Relaxed surfaces of PbTiO3 (P4mm)

Miller indices refer to the conventional cell with roughly a = 3.9 Å, c = 4.2 Å. A slab's termination, or an adsorbate's site, needn't be the most stable one. Unless it was free, the lattice is the bulk crystal's, which may come from another functional.

A (110) slab (18 O, 6 Pb and 6 Ti atoms), relaxed in r2SCAN+rVV10:
30
Lattice="4.2228 0 0 0 5.4772 0 0 0 31.1315" pbc="T T F"
O 2.55 4.352 7.579
Pb 0.056 3.131 8.318
O 0.438 5.361 9.009
Ti 2.256 5.42 8.995
O 2.614 1.688 9.745
O 2.585 4.291 10.386
Ti 2.305 2.619 11.403
O 0.535 2.691 11.43
Pb 0.166 5.339 11.581
O 2.627 1.197 12.688
O 2.66 3.93 12.954
Pb 0.053 2.647 14.179
O 0.543 5.378 14.223
Ti 2.32 5.363 14.207
O 2.67 1.362 15.464
O 2.67 4.101 15.668
O 0.543 2.64 16.908
Ti 2.32 2.624 16.924
Pb 0.053 5.386 16.952
O 2.66 1.191 18.177
O 2.627 3.935 18.444
Pb 0.166 2.6 19.55
O 0.535 5.429 19.702
Ti 2.305 5.358 19.728
O 2.585 1.553 20.745
O 2.614 4.426 21.387
O 0.438 2.622 22.122
Ti 2.256 2.682 22.136
Pb 0.056 0.393 22.814
O 2.55 1.613 23.553

A (110) slab (24 O, 8 Pb and 8 Ti atoms), relaxed in r2SCAN+rVV10 with the first 12 atoms held:
40
Lattice="4.2228 0 0 0 5.4772 0 0 0 36.6086" pbc="T T F"
O 2.649 1.369 15.566
O 2.649 4.108 15.566
Pb 0.016 0 16.935
O 0.526 2.739 16.935
Ti 2.288 2.739 16.935
O 2.649 1.369 18.304
O 2.649 4.108 18.304
O 0.526 0 19.674
Ti 2.288 0 19.674
Pb 0.016 2.739 19.674
O 2.649 1.369 21.043
O 2.649 4.108 21.043
O 2.518 4.46 7.553
Pb 0.022 3.246 8.3
Ti 2.224 0.049 8.976
O 0.408 5.469 8.985
O 2.585 1.778 9.756
O 2.561 4.384 10.351
Ti 2.275 2.73 11.397
O 0.507 2.811 11.424
Pb 0.124 5.438 11.571
O 2.601 1.331 12.725
O 2.648 4.063 12.904
Pb 4.22 2.741 14.184
O 0.517 5.464 14.21
Ti 2.29 5.455 14.197
Pb 4.22 0.002 22.424
O 0.517 2.726 22.399
Ti 2.29 2.717 22.412
O 2.648 1.324 23.705
O 2.601 4.069 23.884
Pb 0.124 2.699 25.037
O 0.507 0.072 25.184
Ti 2.275 5.469 25.212
O 2.561 1.646 26.258
O 2.585 4.516 26.853
O 0.408 2.73 27.624
Ti 2.224 2.788 27.633
Pb 0.022 0.507 28.308
O 2.518 1.722 29.055
